Relaxed structures from a DFT study of one Cs atom on free-standing monolayer 1H-MoS2 with a vacancy of one Mo and all its six S neighbours

They can include metastable forms and reference structures, such as a clean host or a free molecule. Learned potentials proposed many of the starting structures, and made any amorphous part.

A slab (CsMo26S48, net moment 3 μB), relaxed in r2SCAN+rVV10:
75
Lattice="14.2758 8.2421 0 -14.2758 8.2421 0 0 0 17" pbc="T T F"
S -1.549 4.539 6.226
S 1.547 4.539 6.226
S -9.572 7.313 6.226
S 9.57 7.313 6.226
S -3.158 12.875 6.227
S 3.156 12.875 6.226
S -2.913 1.681 6.282
S 2.911 1.681 6.281
S -4.71 4.524 6.264
S 4.708 4.524 6.264
S -7.9 4.561 6.25
S 7.899 4.561 6.25
S -6.345 7.312 6.261
S -3.161 7.334 6.262
S 3.159 7.335 6.261
S 6.343 7.312 6.261
S -0.001 7.363 6.251
S -8.005 10.058 6.264
S -4.772 10.08 6.262
S -1.564 10.145 6.264
S 1.562 10.145 6.264
S 4.77 10.08 6.261
S 8.003 10.058 6.264
S -0.001 13.122 6.281
Mo -4.643 2.68 7.795
Mo 4.641 2.68 7.795
Mo -1.36 2.783 7.774
Mo 1.358 2.783 7.774
Mo -9.511 5.491 7.796
Mo -6.313 5.467 7.809
Mo -3.143 5.476 7.802
Mo -0.001 5.502 7.796
Mo 3.141 5.476 7.802
Mo 6.312 5.467 7.809
Mo 9.509 5.491 7.796
Mo -11.187 8.028 7.774
Mo 11.185 8.028 7.774
Mo -7.964 8.226 7.802
Mo -4.759 8.242 7.814
Mo 4.758 8.242 7.814
Mo 7.962 8.226 7.802
Mo -1.579 8.284 7.809
Mo 1.577 8.284 7.809
Mo -6.386 10.976 7.809
Mo -3.172 11.026 7.802
Mo 3.17 11.026 7.802
Mo 6.384 10.976 7.809
Mo -0.001 11.125 7.795
Mo -1.731 13.916 7.774
Mo 1.73 13.916 7.774
S -2.866 1.654 9.309
S 2.864 1.654 9.309
S -4.702 4.516 9.348
S 4.7 4.516 9.348
S -8.016 10.055 9.348
S 8.014 10.055 9.348
S -1.561 10.156 9.348
S 1.559 10.156 9.348
S -0.001 13.177 9.309
S -1.529 4.513 9.36
S 1.527 4.513 9.36
S -7.91 4.566 9.357
S 7.908 4.566 9.357
S -9.604 7.309 9.36
S -6.356 7.313 9.36
S -3.157 7.324 9.36
S 3.155 7.324 9.36
S 6.354 7.313 9.36
S 9.603 7.309 9.36
S -0.001 7.352 9.357
S -4.766 10.089 9.36
S 4.764 10.089 9.36
S -3.145 12.905 9.36
S 3.143 12.905 9.36
Cs -0.001 0.002 10.774

A slab (CsMo26S48, net moment 1 μB), relaxed in r2SCAN+rVV10:
75
Lattice="14.2758 8.2421 0 -14.2758 8.2421 0 0 0 17" pbc="T T F"
S -7.884 4.552 6.946
S -1.53 4.567 6.913
S 1.529 4.566 6.913
S 7.881 4.551 6.946
S -9.557 7.287 6.913
S 9.556 7.285 6.913
S -0.001 7.384 6.946
S -3.19 12.876 6.913
S 3.188 12.875 6.913
S -2.9 1.674 6.987
S 2.898 1.674 6.988
S -4.695 4.516 6.956
S 4.693 4.516 6.956
S -6.344 7.309 6.951
S -3.158 7.336 6.951
S 3.157 7.336 6.951
S 6.343 7.309 6.951
S 8.017 10.05 6.956
S -8.018 10.05 6.957
S -4.775 10.082 6.951
S 4.774 10.081 6.95
S -1.565 10.161 6.957
S 1.563 10.161 6.957
S -0.001 13.136 6.987
Cs -0.008 0.006 8.491
Mo -4.646 2.682 8.5
Mo 4.644 2.682 8.5
Mo -1.37 2.868 8.5
Mo 1.367 2.868 8.5
Mo -9.491 5.48 8.5
Mo -6.299 5.464 8.5
Mo -3.133 5.482 8.5
Mo -0.001 5.529 8.5
Mo 3.131 5.482 8.5
Mo 6.297 5.464 8.5
Mo 9.488 5.479 8.5
Mo -11.107 7.999 8.499
Mo 11.107 7.996 8.5
Mo -7.962 8.214 8.5
Mo -4.759 8.243 8.5
Mo 4.758 8.242 8.5
Mo 7.961 8.214 8.5
Mo -1.583 8.299 8.5
Mo 1.582 8.299 8.5
Mo -6.396 10.965 8.5
Mo -3.183 11.031 8.5
Mo 3.181 11.03 8.5
Mo 6.394 10.965 8.5
Mo -0.001 11.121 8.5
Mo -1.799 13.864 8.5
Mo 1.795 13.86 8.499
S -2.898 1.674 10.013
S 2.896 1.674 10.012
S -4.695 4.516 10.044
S 4.693 4.516 10.044
S -6.344 7.309 10.05
S -3.158 7.336 10.05
S 3.157 7.336 10.05
S 6.343 7.309 10.049
S -8.019 10.05 10.044
S 8.017 10.05 10.044
S -4.776 10.082 10.05
S 4.774 10.081 10.049
S -1.565 10.162 10.044
S 1.563 10.161 10.044
S -0.001 13.139 10.013
S -7.884 4.552 10.054
S -1.53 4.566 10.087
S 1.529 4.566 10.087
S 7.881 4.551 10.054
S -9.557 7.287 10.087
S 9.556 7.285 10.087
S -0.001 7.384 10.054
S -3.19 12.876 10.087
S 3.187 12.875 10.087
